Relaxed point defects in Sn3O2I2 (Pnma)

Each is one defect in a periodic cell, named by the atoms that it adds and removes. Nearby atoms may have rearranged, and its site needn't be the most stable one. Unless it was free, the lattice is the bulk crystal's, which may come from another functional.

One interstitial H atom (HI16O16Sn24, charge +1), loosely relaxed in r2SCAN+rVV10:
57
Lattice="0 11.5786 0 0 5.7893 -10.2186 -12.7246 0 0" pbc="T T T"
Sn -7.293 10.13 -9.543
Sn -7.297 15.914 -9.522
I -11.461 10.058 -9.315
I -11.332 15.909 -9.265
O -5.459 5.808 -9.205
O -5.452 8.667 -9.21
O -5.465 11.623 -9.208
O -5.458 14.475 -9.214
Sn -3.877 10.147 -8.909
Sn -3.87 15.934 -8.935
I -8.806 7.305 -8.196
I -8.882 12.946 -8.168
Sn -12.007 7.348 -7.822
Sn -12.103 12.968 -7.823
Sn -5.667 7.243 -7.505
Sn -5.721 13.037 -7.515
I -2.467 7.263 -7.292
I -2.473 13.019 -7.255
Sn -10.081 4.023 -6.432
Sn -10.232 10.157 -6.289
O -11.822 11.606 -6.061
O -11.839 14.431 -6.086
O -11.14 6.021 -6.013
O -11.819 8.679 -6.028
I -4.981 10.173 -5.99
Sn -1.044 4.185 -5.859
I -4.745 4.367 -5.915
H -10.27 6.478 -5.946
Sn -0.978 10.125 -5.821
I -7.901 7.235 -4.345
Sn -11.9 12.979 -4.298
I -7.87 12.993 -4.319
O -0.898 5.777 -4.2
Sn -11.897 7.357 -4.158
O -1.088 2.909 -4.141
O -1.01 8.727 -4.059
O -1.01 11.555 -4.059
Sn -2.56 7.195 -3.878
Sn -2.631 12.989 -3.751
I -10.249 4.335 -2.929
I -10.29 10.174 -2.902
Sn -7.043 4.339 -2.797
Sn -7.064 10.135 -2.769
Sn -0.697 4.344 -2.419
Sn -0.781 10.143 -2.323
I -3.913 10.084 -2.171
I -3.898 4.323 -2.115
Sn -8.866 1.453 -1.372
Sn -8.87 7.222 -1.379
O -7.261 2.908 -1.095
O -7.269 5.772 -1.106
O -7.289 8.697 -1.073
O -7.277 11.549 -1.069
I -1.437 1.482 -0.856
I -1.417 7.211 -0.872
Sn -5.442 1.448 -0.764
Sn -5.443 7.24 -0.77

One interstitial H atom (HI16O16Sn24, charge -1), relaxed in r2SCAN+rVV10:
57
Lattice="0 11.5786 0 0 5.7893 -10.2186 -12.7246 0 0" pbc="T T T"
I -10.814 10.161 -9.637
Sn -7.301 15.898 -9.462
Sn -7.288 10.105 -9.442
I -11.315 15.881 -9.438
O -5.449 5.78 -9.183
O -5.422 8.619 -9.18
O -5.391 11.594 -9.203
O -5.429 14.432 -9.201
Sn -3.848 10.09 -8.882
Sn -3.87 15.905 -8.865
Sn -12.437 7.915 -8.289
H -0.747 9.464 -8.209
I -8.801 7.217 -8.114
I -8.828 13.021 -8.05
Sn -12.071 12.999 -7.928
Sn -5.747 7.209 -7.466
Sn -5.683 12.996 -7.488
I -2.483 12.971 -7.242
I -2.552 7.168 -7.1
Sn -10.318 4.372 -6.564
Sn -10.229 10.117 -6.399
O -11.844 11.534 -6.251
O -11.853 14.366 -6.267
O -11.874 8.725 -6.23
I -5.016 4.303 -5.958
O -11.917 5.624 -6.035
I -5.046 10.134 -5.969
Sn -0.96 10.102 -5.967
Sn -0.939 4.38 -5.873
Sn -11.81 7.188 -4.537
Sn -11.782 13.027 -4.461
I -7.733 7.202 -4.248
I -7.689 12.99 -4.217
O -0.841 2.915 -4.061
O -0.912 8.648 -4.067
O -0.963 5.763 -4.029
O -0.852 11.632 -4.049
Sn -2.442 13.043 -3.811
Sn -2.511 7.239 -3.731
I -10.207 4.329 -3.079
I -10.229 10.124 -3.023
Sn -7.031 4.328 -2.702
Sn -7.028 10.125 -2.714
Sn -0.634 10.107 -2.456
Sn -0.63 4.354 -2.395
I -3.879 4.311 -2.122
I -3.882 10.149 -2.137
Sn -8.874 1.435 -1.286
Sn -8.859 7.218 -1.321
O -7.304 2.907 -0.989
O -7.292 5.753 -0.998
O -7.296 8.689 -1.009
O -7.303 11.532 -1.002
I -1.552 1.473 -0.778
I -1.504 7.256 -0.79
Sn -5.439 1.428 -0.715
Sn -5.424 7.216 -0.735

One interstitial H atom (HI16O16Sn24, atomic moments summing to 0.5 μB), loosely relaxed in r2SCAN+rVV10:
57
Lattice="0 11.5786 0 0 5.7893 -10.2186 -12.7246 0 0" pbc="T T T"
Sn -7.27 10.119 -9.546
Sn -7.278 15.919 -9.508
O -5.442 11.615 -9.255
O -5.437 14.464 -9.252
I -11.17 15.884 -9.291
O -5.456 5.805 -9.235
O -5.462 8.679 -9.248
I -11.641 10.001 -9.178
Sn -3.864 10.132 -8.926
Sn -3.87 15.937 -8.926
I -8.819 7.313 -8.268
I -8.902 12.901 -8.178
Sn -12.093 12.95 -7.848
Sn -12.089 6.959 -7.565
Sn -5.705 13.022 -7.553
Sn -5.733 7.238 -7.516
I -2.603 7.277 -7.268
I -2.484 13.028 -7.255
Sn -9.972 3.982 -6.408
Sn -10.313 10.054 -6.393
O -11.838 11.593 -6.09
O -11.777 14.461 -6.117
Sn -0.972 4.34 -5.957
I -4.93 4.359 -6.005
I -5.029 10.175 -6.025
O -10.835 6.01 -5.867
O -11.883 8.619 -5.929
Sn -0.979 10.107 -5.827
H -9.976 6.474 -5.734
I -7.848 7.244 -4.36
Sn -11.864 13.03 -4.351
I -7.864 13.005 -4.33
O -1.001 2.939 -4.161
O -0.921 5.827 -4.205
Sn -11.916 7.391 -4.074
O -0.999 11.588 -4.082
O -1.053 8.747 -4.02
Sn -2.591 13.059 -3.86
Sn -2.59 7.22 -3.84
I -10.286 10.191 -2.927
I -10.23 4.318 -2.825
Sn -7.087 4.334 -2.795
Sn -7.101 10.158 -2.759
Sn -0.725 4.35 -2.475
Sn -0.807 10.218 -2.327
I -3.904 4.331 -2.201
I -3.932 10.133 -2.216
Sn -8.869 7.242 -1.362
Sn -8.891 1.448 -1.331
O -7.279 2.904 -1.099
O -7.273 5.788 -1.112
O -7.288 8.71 -1.069
O -7.293 11.553 -1.054
I -1.497 1.526 -0.873
I -1.503 7.25 -0.874
Sn -5.443 1.453 -0.78
Sn -5.439 7.237 -0.804
